Relaxed structures: Fm-3m Ir(100) on Pm-3m SrTiO3(100)

2 cells of Ir(100) on 1 of SrTiO3(100), with [010] along [010]; the film is strained by +1.8% and +1.8% in the plane and −1.3% along its normal. The learned potential PET-MAD placed the film on the substrate, for up to three pairs of terminations. DFT then relaxed up to 6 Å on each side of the interface, with the rest of the substrate held and the rest of the film rigid, and the same atoms of each slab alone.

The interface (Ir14O15Sr5Ti5), relaxed in r2SCAN+rVV10:
39
Lattice="3.902 0 0 0 3.902 0 0 0 44.8" pbc="T T F"
O 1.948 1.948 7.018
Sr 0.004 0.002 7.227
Ti 1.952 1.952 8.919
O 3.901 1.949 8.964
O 1.95 3.9 8.963
O 1.95 1.949 10.93
Sr 0.002 0.001 10.972
O 1.951 0 12.865
O 0 1.951 12.865
Ti 1.951 1.951 12.865
Sr 0 0 14.816
O 1.951 1.951 14.816
O 1.951 0 16.767
O 0 1.951 16.767
Ti 1.951 1.951 16.767
Sr 0 0 18.718
O 1.951 1.951 18.718
O 1.951 0 20.664
O 0 1.951 20.664
Ti 1.952 1.952 20.667
Sr 0 0.001 22.587
O 1.951 1.951 22.61
O 1.951 0.001 24.479
O 0 1.952 24.479
Ti 1.951 1.951 24.569
Ir 1.951 0.001 26.548
Ir 0 1.952 26.548
Ir 0 0.001 28.393
Ir 1.951 1.952 28.448
Ir 1.951 0.001 30.299
Ir 0 1.952 30.299
Ir 0 0.001 32.195
Ir 1.951 1.952 32.195
Ir 1.951 0.001 34.102
Ir 0 1.952 34.102
Ir 1.953 1.95 36.008
Ir 0.002 3.901 36.008
Ir 0.005 1.95 37.793
Ir 1.956 3.901 37.793

The strained slab of Fm-3m Ir(100) alone (Ir14), relaxed in r2SCAN+rVV10:
14
Lattice="3.902 0 0 0 3.902 0 0 0 25.6" pbc="T T F"
Ir 1.952 0.004 7.227
Ir 0.001 1.955 7.227
Ir 0.001 0.004 8.999
Ir 1.952 1.955 8.999
Ir 1.952 0.004 10.933
Ir 0.001 1.955 10.933
Ir 0.001 0.004 12.799
Ir 1.952 1.955 12.799
Ir 1.952 0.004 14.706
Ir 0.001 1.955 14.706
Ir 0.003 0.002 16.611
Ir 1.954 1.953 16.611
Ir 1.957 0.002 18.397
Ir 0.006 1.953 18.397
